Relaxed structures from a DFT study of an O vacancy in amorphous InGaZnO4 of low density (4.75 g/cm³)

They can include metastable forms and reference structures, such as a clean host or a free molecule. Learned potentials proposed many of the starting structures, and made any amorphous part.

A periodic cell (Ga24In24O95Zn24, charge +2), relaxed in HSE06:
167
Lattice="13.9776 0 0 0 13.9776 0 0 0 13.9776" pbc="T T T"
O 2.062 1.426 0.044
O 9.843 3.033 0.034
In 13.807 5.15 0.083
Zn 8.675 12.543 0.085
O 12.669 3.322 0.312
O 1.879 6.629 0.254
In 0.54 8.592 0.311
O 10.622 12.415 0.273
O 13.177 0.521 0.519
O 10.392 9.061 0.644
Ga 11.282 7.413 0.726
Ga 8.684 5.65 0.849
In 11.61 10.751 1.095
O 6.391 9.277 1.157
O 7.86 11.389 1.313
O 7.832 7.104 1.453
In 5.643 7.425 1.456
In 8.464 9.157 1.467
O 4.613 0.737 1.607
Ga 12.911 2.027 1.614
In 0.889 12.071 1.599
O 1.608 10.148 1.657
O 5.82 3.684 1.835
O 4.423 11.369 1.782
Zn 10.119 3.07 1.924
Ga 2.226 7.029 2.027
O 3.664 8.188 1.992
Ga 6.186 10.914 1.969
Zn 1.895 1.249 2.135
O 0.201 4.929 2.1
O 12.895 12.185 2.158
O 0.554 7.771 2.405
Ga 3.296 9.98 2.375
Ga 4.713 2.366 2.514
O 2.915 2.857 2.508
O 8.93 4.564 2.464
O 11.338 6.957 2.521
O 2.052 13.41 2.523
Zn 3.954 13.131 2.637
O 0.295 2.228 2.785
O 11.532 2.258 2.842
Ga 1.521 3.939 3.031
O 2.548 5.663 3.147
O 11.999 9.848 3.066
Zn 6.856 4.646 3.175
O 5.635 6.256 3.166
In 13.116 6.179 3.357
O 9.033 9.417 3.46
Zn 0.015 9.134 3.647
O 6.248 10.572 3.819
Ga 12.575 11.495 3.815
O 5.57 2.141 4.111
Ga 4.087 5.81 4.133
In 10.846 8.431 4.129
O 3.297 10.068 4.205
In 9.934 4.973 4.344
O 4.551 13.046 4.441
O 12.021 4.78 4.528
In 12.972 2.72 4.636
O 0.091 10.802 4.606
O 0.772 3.923 4.724
Ga 7.773 10.034 4.663
O 13.066 7.7 4.81
O 11.322 12.334 4.777
Zn 5.598 0.477 4.971
O 3.825 4.27 5.047
O 6.838 5.079 5.128
O 9.907 6.832 5.108
Zn 6.284 7.035 5.09
In 4.722 11.18 5.224
O 4.358 7.097 5.383
Zn 5.475 3.473 5.47
Zn 3.299 8.613 5.498
O 9.137 3.554 5.58
O 8.277 11.563 5.614
O 7.326 8.537 5.705
Zn 11.8 13.845 5.684
O 13.243 1.009 5.822
Zn 2.157 4.262 5.907
Zn 10.153 11.304 5.886
O 10.429 9.369 6.09
O 6.918 0.491 6.299
Zn 0.452 10.532 6.409
O 11.836 3.082 6.55
O 1.621 8.741 6.497
Zn 12.195 4.95 6.631
In 13.918 7.583 6.741
In 9.01 7.869 6.684
Zn 9.966 2.35 6.811
Ga 7.396 12.729 6.753
In 7.74 4.357 6.93
O 5.827 11.816 6.923
O 0.108 5.559 6.952
O 4.027 9.83 6.956
O 10.679 0.548 7.21
O 5.933 3.367 7.36
O 13.135 9.296 7.56
O 8.52 6.071 7.711
O 10.593 11.701 7.741
O 2.55 4.273 7.773
In 12.549 1.605 7.873
O 1.429 11.202 7.902
Zn 4.01 3.146 8.105
Ga 2.531 9.627 8.052
In 6.612 1.383 8.181
In 11.194 9.768 8.244
O 4.421 1.353 8.298
O 8.501 2.788 8.295
Ga 0.865 4.56 8.348
Zn 4.887 11.065 8.284
O 8.092 13.347 8.335
O 11.553 5.549 8.399
Ga 9.9 13.26 8.423
O 9.968 8.103 8.61
O 0.04 2.931 8.828
Ga 9.938 6.258 8.888
O 13.442 0.152 9.081
O 11.177 2.692 9.377
O 1.577 8.724 9.367
Zn 0.031 9.957 9.353
O 3.532 10.793 9.501
Ga 2.151 12.036 9.457
O 2.606 13.755 9.74
Ga 9.474 3.239 9.814
O 0.164 5.455 9.786
In 1.074 1.241 9.866
In 12.41 4.256 9.905
O 12.237 10.568 9.868
Ga 4.118 0.92 10.142
O 6.067 0.949 10.145
O 10.56 13.468 10.108
In 12.497 12.618 10.203
O 9.525 5.129 10.328
O 2.857 2.354 10.461
O 0.672 11.616 10.471
Zn 1.377 5.757 11.123
Zn 2.256 8.516 11.119
O 8.899 2.405 11.349
Zn 9.668 0.485 11.486
O 2.895 6.743 11.542
O 0.54 1.476 11.846
O 11.707 4.25 11.883
O 4.436 0.377 12.116
In 6.485 0.613 12.09
Zn 10.171 5.442 12.111
O 12.867 12.739 12.262
In 2.195 2.842 12.407
O 0.942 4.503 12.503
In 0.375 11.176 12.47
O 11.165 1.055 12.625
O 1.395 9.352 12.552
O 8.23 13.701 12.636
Ga 11.453 2.808 13.005
Ga 8.305 3.045 12.992
O 3.704 4.153 13.05
O 6.619 2.387 13.17
Ga 3.318 6.002 13.176
Ga 0.665 0.368 13.278
O 7.747 4.77 13.486
Ga 11.833 13.584 13.522
O 1.319 12.66 13.603
In 5.655 4.195 13.821
O 10.172 6.175 13.846
Zn 3.835 0.573 13.873
O 5 6.242 13.894
O 12.953 7.071 13.973
O 13.234 10.207 13.976

A periodic cell (Ga24In24O95Zn24, charge +2), relaxed in r2SCAN:
167
Lattice="13.9776 0 0 0 13.9776 0 0 0 13.9776" pbc="T T T"
In 5.864 4.087 0.026
Zn 8.619 12.619 0.034
O 1.923 1.555 0.156
O 13.312 10.2 0.217
O 13.215 0.269 0.294
O 12.826 2.988 0.286
In 0.609 4.336 0.262
O 10.556 12.611 0.303
Zn 3.63 0.453 0.476
O 2.336 5.728 0.555
O 10.736 5.277 0.744
O 10.297 9.553 0.776
Ga 10.688 7.71 0.881
Ga 8.91 5.515 1.005
O 8.839 7.341 0.996
In 11.663 11.005 1.166
O 7.72 11.456 1.237
In 5.294 7.478 1.364
Zn 10.89 3.541 1.489
O 6.37 9.179 1.52
Ga 12.87 1.58 1.572
In 8.434 9.392 1.557
In 0.905 12.299 1.551
Ga 2.071 7.078 1.746
O 3.412 8.361 1.665
O 4.824 0.815 1.937
O 0.319 7.71 1.905
O 4.409 11.49 1.885
O 1.536 10.413 2.023
O 5.75 3.731 2.067
Ga 6.139 10.978 2.054
O 2.395 13.591 2.073
Zn 1.849 1.466 2.215
O 0.275 4.622 2.332
O 12.951 12.39 2.288
Ga 3.267 10.098 2.415
O 11.424 7.262 2.529
O 2.931 3.005 2.562
O 11.55 2.277 2.706
O 8.619 4.817 2.721
Ga 4.723 2.407 2.835
O 0.099 1.522 2.918
Zn 0.107 9.453 2.916
Zn 4.108 13.272 2.947
In 13.092 6.187 3.136
O 12.111 9.975 3.129
O 5.533 6.478 3.177
Zn 6.737 4.781 3.311
Ga 1.92 4.286 3.393
O 2.335 6.197 3.359
O 9.098 9.412 3.556
O 6.382 10.863 3.905
Ga 12.735 11.581 3.926
In 13.062 2.86 4.234
Ga 3.991 6.141 4.193
In 11.002 8.466 4.205
O 3.573 9.984 4.199
O 11.929 4.692 4.42
In 9.793 4.833 4.412
O 5.235 2.248 4.589
O 0.237 10.764 4.571
Ga 7.851 10.116 4.693
O 0.881 3.732 4.806
O 4.418 13.211 4.793
O 3.455 4.532 4.914
O 11.5 12.451 4.907
O 12.961 7.299 4.96
O 6.66 5.144 5.238
Zn 6.317 7.097 5.242
O 10.142 6.702 5.272
In 4.784 11.272 5.29
Zn 11.626 0.154 5.56
O 4.437 7.13 5.635
Zn 3.432 8.682 5.575
O 8.478 11.59 5.649
Zn 5.238 0.692 5.718
Zn 5.041 3.77 5.714
O 7.339 8.634 5.726
O 9.056 3.489 5.791
O 12.493 1.74 5.905
Zn 10.354 11.319 5.934
Zn 12.047 5.748 6.138
O 10.532 9.378 6.091
Zn 1.928 4.521 6.169
O 7.354 0.623 6.261
Zn 0.503 10.47 6.363
Zn 9.04 1.725 6.472
O 1.77 8.782 6.516
In 9.033 7.892 6.628
In 0.15 7.572 6.733
Ga 7.541 12.772 6.659
O 5.935 11.982 6.934
In 7.531 4.355 7.032
O 0.207 5.541 6.951
O 4.144 9.964 6.995
O 10.42 0.51 7.178
O 13.227 9.244 7.521
O 5.567 3.824 7.569
O 8.361 6.123 7.642
O 4.883 1.007 7.674
O 10.683 11.634 7.819
O 1.416 11.162 7.886
In 12.237 1.625 7.994
O 2.436 4.419 7.996
O 11.499 5.592 7.98
Ga 2.645 9.692 8.082
In 11.285 9.65 8.246
Zn 4.949 11.285 8.298
In 6.858 1.053 8.417
O 8.209 2.681 8.354
O 8.059 13.207 8.416
Ga 0.702 4.598 8.516
O 9.954 8.071 8.547
Ga 9.89 13.142 8.458
Zn 4.015 3.563 8.597
O 13.93 2.873 8.687
Ga 9.884 6.212 8.687
O 13.32 0.112 8.956
O 2.533 13.818 9.165
Ga 4.103 0.789 9.341
O 11.077 2.725 9.261
O 1.691 8.726 9.339
Zn 0.123 9.898 9.364
Ga 2.097 12.069 9.386
O 3.583 10.964 9.477
In 1.008 1.275 9.594
Ga 9.354 3.203 9.743
In 12.013 4.512 9.829
O 3.207 2.337 9.923
O 13.895 5.442 9.931
O 12.327 10.438 9.858
O 9.782 4.994 10.042
In 12.49 12.515 10.112
O 10.54 13.429 10.106
O 5.771 0.637 10.176
O 0.699 11.673 10.477
Zn 2.052 8.125 11.078
O 8.828 2.346 11.269
Zn 9.569 0.455 11.46
O 1.153 1.093 11.6
Zn 0.906 5.52 11.569
O 2.668 6.458 11.638
O 11.828 4.159 11.88
In 6.239 0.668 12.225
O 11.357 0.958 12.222
In 2.876 2.377 12.197
O 12.656 12.364 12.173
O 0.877 9.036 12.269
O 1.448 3.885 12.428
In 0.307 11.044 12.472
O 8.076 13.678 12.531
O 4.222 0.707 12.659
O 4.198 3.926 12.771
Ga 11.583 2.649 12.858
Ga 8.492 3.002 13.015
Ga 3.471 5.616 13.051
Zn 11.839 5.662 13.07
Ga 0.836 0.352 13.212
O 13.815 6.045 13.208
O 6.811 2.335 13.273
O 11.652 7.564 13.339
Ga 11.792 13.508 13.274
O 1.334 12.57 13.5
O 7.916 4.671 13.703
In 13.635 8.137 13.708
O 5.127 6.154 13.831
O 10.031 2.651 13.917

A periodic cell (Ga24In24O95Zn24, charge +2), relaxed in HSE06:
167
Lattice="13.9776 0 0 0 13.9776 0 0 0 13.9776" pbc="T T T"
In 5.864 4.091 0.018
Zn 8.629 12.612 0.036
O 1.959 1.52 0.159
O 13.301 10.189 0.197
O 13.222 0.3 0.292
O 12.82 3.011 0.272
In 0.591 4.383 0.259
O 10.574 12.6 0.297
Zn 3.661 0.452 0.478
O 2.322 5.762 0.531
O 10.728 5.276 0.75
O 10.296 9.556 0.791
Ga 10.691 7.717 0.885
Ga 8.91 5.522 1.009
O 8.849 7.344 0.996
In 11.673 10.995 1.155
O 7.714 11.439 1.227
In 5.284 7.482 1.354
Zn 10.858 3.526 1.483
O 6.375 9.166 1.499
In 8.432 9.387 1.548
Ga 12.882 1.616 1.562
In 0.925 12.296 1.57
Ga 2.066 7.087 1.744
O 3.414 8.363 1.677
O 0.317 7.713 1.895
O 4.414 11.478 1.887
O 4.82 0.813 1.957
O 1.539 10.415 2.035
Ga 6.138 10.959 2.046
O 5.762 3.714 2.05
O 2.387 13.583 2.116
Zn 1.861 1.461 2.222
O 0.276 4.661 2.317
O 12.97 12.363 2.273
Ga 3.267 10.097 2.425
O 11.436 7.268 2.53
O 2.932 3.01 2.577
O 11.558 2.281 2.702
O 8.633 4.821 2.728
Ga 4.725 2.413 2.839
O 0.105 1.573 2.906
Zn 0.099 9.456 2.909
Zn 4.109 13.264 2.962
In 13.085 6.187 3.149
O 5.522 6.461 3.144
O 12.104 9.975 3.127
Zn 6.741 4.783 3.299
O 2.345 6.192 3.34
Ga 1.911 4.292 3.389
O 9.084 9.399 3.543
O 6.373 10.838 3.897
Ga 12.733 11.579 3.918
In 13.054 2.856 4.248
Ga 3.996 6.136 4.172
In 10.988 8.466 4.189
O 3.574 9.998 4.209
O 11.911 4.68 4.427
In 9.784 4.835 4.428
O 5.225 2.257 4.594
O 0.221 10.765 4.581
Ga 7.846 10.108 4.684
O 0.857 3.765 4.794
O 4.436 13.192 4.808
O 3.446 4.546 4.915
O 11.507 12.448 4.902
O 12.968 7.279 4.969
O 6.649 5.147 5.235
O 10.133 6.705 5.26
Zn 6.305 7.097 5.269
In 4.795 11.261 5.298
Zn 11.612 0.147 5.575
O 4.426 7.143 5.6
Zn 3.411 8.69 5.58
O 8.473 11.593 5.617
Zn 5.238 0.695 5.716
Zn 5.031 3.783 5.717
O 7.354 8.628 5.725
O 9.035 3.502 5.799
O 12.503 1.728 5.909
Zn 10.345 11.313 5.914
Zn 12.052 5.743 6.146
O 10.536 9.37 6.07
Zn 1.92 4.53 6.165
O 7.355 0.603 6.264
Zn 0.51 10.469 6.372
Zn 9.025 1.729 6.482
O 1.757 8.773 6.532
In 9.044 7.896 6.614
In 0.143 7.57 6.739
Ga 7.541 12.754 6.652
O 5.959 11.926 6.938
In 7.513 4.367 7.035
O 0.188 5.547 6.972
O 4.137 9.947 7.005
O 10.427 0.516 7.189
O 13.216 9.231 7.527
O 5.56 3.853 7.575
O 8.352 6.133 7.626
O 4.901 0.999 7.683
O 10.647 11.617 7.803
O 1.425 11.159 7.902
In 12.262 1.628 7.995
O 2.427 4.429 7.994
O 11.482 5.634 7.996
Ga 2.645 9.685 8.097
In 11.28 9.657 8.241
Zn 4.991 11.212 8.315
In 6.864 1.031 8.417
O 8.194 2.671 8.35
O 8.066 13.202 8.403
Ga 0.691 4.561 8.509
O 9.935 8.095 8.537
Ga 9.895 13.135 8.455
O 0.009 2.812 8.645
Zn 4.012 3.61 8.629
Ga 9.859 6.236 8.687
O 13.303 0.106 8.983
O 11.088 2.769 9.21
O 2.549 13.812 9.197
Ga 4.115 0.801 9.345
O 1.696 8.729 9.353
Zn 0.127 9.912 9.356
Ga 2.12 12.057 9.405
O 3.598 10.95 9.486
In 1.008 1.237 9.608
Ga 9.357 3.201 9.721
In 11.972 4.553 9.833
O 12.323 10.46 9.835
O 3.241 2.343 9.942
O 13.883 5.372 9.935
O 9.752 5 10.023
In 12.482 12.515 10.134
O 10.535 13.414 10.106
O 5.786 0.624 10.173
O 0.717 11.663 10.492
Zn 2.077 8.143 11.097
O 8.855 2.357 11.256
Zn 9.567 0.45 11.468
O 1.164 1.1 11.611
Zn 0.917 5.495 11.561
O 2.67 6.45 11.625
O 11.786 4.166 11.87
In 6.247 0.671 12.213
O 11.348 0.958 12.241
In 2.886 2.377 12.209
O 12.681 12.379 12.18
O 0.898 9.044 12.294
O 1.461 3.88 12.465
In 0.32 11.045 12.482
O 8.066 13.677 12.536
O 4.246 0.713 12.66
O 4.198 3.929 12.78
Ga 11.572 2.657 12.854
Ga 8.489 3.023 12.99
Ga 3.47 5.618 13.045
Zn 11.822 5.665 13.075
Ga 0.851 0.347 13.22
O 6.808 2.361 13.22
O 13.801 6.053 13.181
O 11.655 7.57 13.349
Ga 11.81 13.514 13.285
O 1.325 12.563 13.521
O 7.911 4.677 13.711
In 13.633 8.137 13.695
O 5.121 6.157 13.831
O 10.015 2.659 13.902

A periodic cell (Ga24In24O95Zn24, charge +2), relaxed in r2SCAN:
167
Lattice="13.9776 0 0 0 13.9776 0 0 0 13.9776" pbc="T T T"
In 5.97 4.085 0.045
In 0.646 4.521 0.205
O 13.298 0.054 0.308
O 13.333 10.546 0.329
O 10.486 12.716 0.261
O 2.384 5.797 0.585
O 10.146 9.694 0.685
Ga 10.643 7.91 0.848
O 10.991 5.074 0.911
O 8.893 7.296 0.892
Ga 9.142 5.452 1.052
O 7.532 11.467 1.117
In 11.515 11.132 1.181
Zn 11.509 3.242 1.32
In 5.136 7.474 1.327
In 0.647 12.227 1.407
O 6.228 9.182 1.473
In 8.281 9.388 1.455
O 3.292 8.445 1.654
Ga 1.996 7.128 1.761
O 0.257 7.771 1.818
Zn 2.246 1.319 1.863
O 4.209 11.535 1.918
O 4.173 0.815 1.98
Ga 5.966 10.986 1.993
O 5.739 3.625 2.073
O 0.15 4.724 2.224
O 2.771 3.133 2.344
O 1.316 10.508 2.357
O 0.996 0.055 2.489
O 11.285 7.363 2.493
Ga 3.073 10.13 2.5
O 12.699 12.614 2.462
O 12.346 2.139 2.57
Ga 13.176 0.467 2.744
O 8.596 4.925 2.737
Ga 4.518 2.453 2.807
In 12.974 6.286 3.048
Zn 4.105 13.248 2.995
O 5.429 6.451 3.12
O 11.969 10.104 3.052
Zn 6.716 4.802 3.237
Ga 1.746 4.314 3.256
Zn 13.975 9.354 3.339
O 2.22 6.204 3.369
O 8.922 9.555 3.448
O 6.18 10.938 3.847
Ga 12.494 11.62 4.044
In 10.821 8.642 4.113
Ga 3.905 6.08 4.158
O 3.492 9.865 4.245
In 9.859 5.119 4.333
O 11.972 4.854 4.441
O 4.926 2.134 4.546
In 12.903 2.856 4.502
O 13.239 7.777 4.536
O 13.044 0.742 4.635
Ga 7.656 10.185 4.616
O 0.829 3.614 4.692
O 3.446 4.448 4.833
O 13.916 10.83 4.783
O 11.127 12.464 4.833
O 4.062 13.073 4.841
O 9.927 6.989 5.097
O 6.558 5.131 5.182
Zn 6.21 7.111 5.161
In 4.622 11.177 5.375
Zn 5.098 3.704 5.592
O 4.348 7.063 5.604
Zn 3.252 8.558 5.613
O 7.185 8.677 5.635
Zn 11.634 0.081 5.65
Zn 4.827 0.613 5.75
O 9.165 3.743 5.699
O 8.193 11.601 5.683
Zn 10.057 11.399 5.945
Zn 1.922 4.369 6.048
O 10.408 9.487 6.051
O 6.752 0.535 6.169
O 11.99 2.913 6.473
Zn 12.203 4.874 6.536
In 13.876 7.474 6.532
Zn 0.35 10.403 6.507
In 8.898 8.02 6.584
O 1.605 8.64 6.575
Ga 7.269 12.831 6.676
Zn 9.971 2.45 6.786
In 7.59 4.427 6.916
O 0.159 5.427 6.907
O 4.013 9.789 7.05
O 5.753 11.867 7.04
O 10.677 0.649 7.206
O 5.795 3.469 7.448
O 13.096 9.101 7.537
O 8.312 6.213 7.577
O 4.466 1.2 7.749
O 2.524 4.326 7.844
O 10.601 11.73 7.774
O 1.402 11.063 7.936
In 6.727 1.435 8.068
O 11.496 5.789 8.071
Ga 2.507 9.504 8.124
In 12.376 1.688 8.22
Zn 3.936 3.107 8.218
In 11.186 9.722 8.16
O 8.062 13.502 8.223
O 8.456 2.809 8.258
Zn 4.85 11.038 8.382
Ga 9.848 13.278 8.367
Ga 0.821 4.498 8.486
O 9.806 8.195 8.516
O 0.189 2.755 8.63
Ga 9.796 6.346 8.669
O 13.411 0.068 8.977
O 11.162 2.888 9.377
O 1.549 8.642 9.448
Zn 13.976 9.78 9.427
Ga 2.111 11.908 9.447
O 2.646 13.639 9.458
Ga 4.153 0.728 9.565
In 1.137 1.169 9.648
O 3.518 10.715 9.599
Ga 9.388 3.318 9.804
O 12.245 10.46 9.776
In 11.979 4.762 9.895
O 0.021 5.346 9.891
O 5.949 0.883 9.998
O 3.122 2.269 9.958
O 9.714 5.137 10.035
O 10.557 13.537 10
In 12.451 12.516 10.088
O 0.64 11.65 10.475
Zn 2.076 8.231 11.21
O 8.927 2.403 11.318
Zn 9.623 0.473 11.411
Zn 1.002 5.643 11.499
O 0.979 1.269 11.66
O 2.748 6.561 11.679
O 11.702 4.341 11.9
O 4.219 0.565 12.149
In 6.334 0.761 12.055
O 11.487 0.958 12.105
In 2.946 2.43 12.136
O 12.537 12.286 12.138
O 0.869 9.169 12.357
O 8.111 13.695 12.44
O 1.752 4.117 12.49
In 0.335 11.2 12.475
Ga 11.623 2.687 12.653
O 4.356 3.867 12.741
Ga 3.461 5.507 13.026
Ga 8.616 2.937 13.113
O 13.854 6.168 13.102
Zn 11.9 5.743 13.203
Zn 2.896 13.661 13.166
O 6.901 2.279 13.318
Ga 11.831 13.536 13.26
Ga 0.289 1.32 13.353
O 11.715 7.667 13.412
O 1.758 12.273 13.609
O 13.208 2.856 13.747
O 8.072 4.591 13.799
O 5.131 6.097 13.838
In 13.667 8.296 13.784
O 2.058 1.418 13.924
O 10.232 2.572 13.91
Zn 8.548 12.626 13.956

A periodic cell (Ga24In24O95Zn24, charge +2), relaxed in HSE06:
167
Lattice="13.9776 0 0 0 13.9776 0 0 0 13.9776" pbc="T T T"
In 5.961 4.082 0.032
In 0.635 4.541 0.193
O 13.298 0.06 0.294
O 13.332 10.557 0.337
O 10.493 12.697 0.255
O 2.373 5.81 0.564
O 10.15 9.682 0.697
Ga 10.65 7.899 0.846
O 10.981 5.078 0.898
O 8.904 7.29 0.891
Ga 9.139 5.445 1.052
O 7.523 11.446 1.104
In 11.517 11.121 1.174
Zn 11.499 3.237 1.324
In 5.132 7.466 1.321
O 6.232 9.163 1.437
In 8.277 9.379 1.425
In 0.637 12.225 1.418
O 3.301 8.439 1.68
Ga 1.997 7.126 1.755
O 0.264 7.764 1.789
Zn 2.249 1.32 1.862
O 4.216 11.518 1.917
O 4.171 0.813 1.994
Ga 5.965 10.956 1.982
O 5.743 3.618 2.054
O 0.153 4.745 2.209
O 2.774 3.128 2.368
O 1.316 10.516 2.369
O 0.986 0.056 2.479
O 11.31 7.381 2.493
Ga 3.068 10.13 2.513
O 12.696 12.62 2.467
O 12.348 2.143 2.584
O 8.615 4.921 2.743
Ga 13.177 0.47 2.765
Ga 4.525 2.452 2.803
Zn 4.125 13.232 2.99
In 12.981 6.292 3.055
O 5.432 6.437 3.099
O 11.944 10.111 3.056
Ga 1.739 4.319 3.245
Zn 6.726 4.795 3.226
O 2.241 6.189 3.348
Zn 13.972 9.357 3.354
O 8.885 9.545 3.422
O 6.16 10.901 3.838
Ga 12.48 11.62 4.039
Ga 3.918 6.073 4.144
In 10.76 8.656 4.074
In 9.856 5.112 4.347
O 3.47 9.901 4.265
O 11.96 4.853 4.435
O 4.952 2.15 4.537
In 12.903 2.863 4.507
O 13.324 7.747 4.526
O 13.042 0.759 4.644
Ga 7.643 10.181 4.612
O 0.818 3.638 4.683
O 3.457 4.458 4.846
O 13.893 10.834 4.793
O 11.131 12.463 4.846
O 4.082 13.076 4.841
O 9.916 6.994 5.069
O 6.576 5.133 5.18
Zn 6.215 7.108 5.174
In 4.625 11.189 5.382
Zn 5.112 3.715 5.593
O 4.351 7.077 5.572
Zn 3.264 8.574 5.622
O 7.211 8.671 5.639
O 8.179 11.625 5.636
Zn 11.634 0.079 5.655
Zn 4.83 0.632 5.74
O 9.173 3.757 5.725
Zn 10.035 11.394 5.934
Zn 1.93 4.368 6.044
O 10.403 9.48 6.021
O 6.745 0.536 6.191
O 11.997 2.907 6.472
Zn 12.203 4.87 6.546
In 13.905 7.481 6.524
Zn 0.362 10.404 6.51
In 8.918 8.012 6.576
O 1.619 8.644 6.594
Ga 7.271 12.831 6.675
Zn 9.977 2.457 6.818
In 7.593 4.435 6.924
O 0.146 5.442 6.918
O 5.773 11.843 7.036
O 4.02 9.79 7.065
O 10.695 0.646 7.227
O 5.805 3.487 7.457
O 13.093 9.089 7.521
O 8.314 6.219 7.576
O 4.467 1.23 7.752
O 2.51 4.329 7.847
O 10.544 11.699 7.771
O 1.402 11.059 7.959
In 6.718 1.439 8.075
O 11.473 5.774 8.085
Ga 2.518 9.509 8.138
In 11.194 9.724 8.144
In 12.384 1.691 8.226
O 8.07 13.504 8.212
O 8.439 2.812 8.269
Zn 3.945 3.142 8.252
Zn 4.896 10.996 8.394
Ga 9.849 13.264 8.374
Ga 0.807 4.489 8.479
O 9.818 8.198 8.499
O 0.203 2.734 8.61
Ga 9.786 6.353 8.68
O 13.397 0.081 9.013
O 11.149 2.903 9.341
Zn 0.019 9.806 9.41
O 2.639 13.651 9.45
Ga 4.144 0.739 9.548
O 1.569 8.657 9.463
Ga 2.126 11.912 9.463
O 3.54 10.737 9.606
In 1.133 1.169 9.661
O 12.258 10.487 9.736
Ga 9.379 3.324 9.806
In 11.96 4.761 9.896
O 0.003 5.306 9.892
O 5.938 0.87 9.996
O 3.126 2.271 9.976
O 9.695 5.141 10.039
O 10.549 13.502 10.011
In 12.452 12.52 10.108
O 0.663 11.649 10.499
Zn 2.095 8.249 11.228
O 8.944 2.408 11.32
Zn 9.61 0.461 11.41
Zn 1.004 5.622 11.489
O 0.978 1.299 11.66
O 2.744 6.555 11.671
O 11.685 4.326 11.888
In 6.319 0.752 12.053
O 11.465 0.951 12.123
In 2.946 2.427 12.146
O 12.553 12.28 12.142
O 4.223 0.567 12.177
O 0.875 9.173 12.382
O 8.083 13.688 12.438
O 1.752 4.11 12.504
In 0.349 11.2 12.491
Ga 11.61 2.681 12.659
O 4.349 3.869 12.74
Ga 3.458 5.508 13.017
Ga 8.607 2.943 13.105
O 13.839 6.161 13.083
Zn 11.885 5.739 13.187
Zn 2.904 13.656 13.196
O 6.892 2.289 13.282
Ga 11.838 13.527 13.262
Ga 0.287 1.331 13.353
O 11.721 7.67 13.41
O 1.753 12.27 13.631
O 13.201 2.863 13.742
O 8.059 4.586 13.807
O 5.123 6.096 13.837
In 13.667 8.283 13.774
O 2.054 1.413 13.922
O 10.218 2.581 13.912
Zn 8.548 12.618 13.952
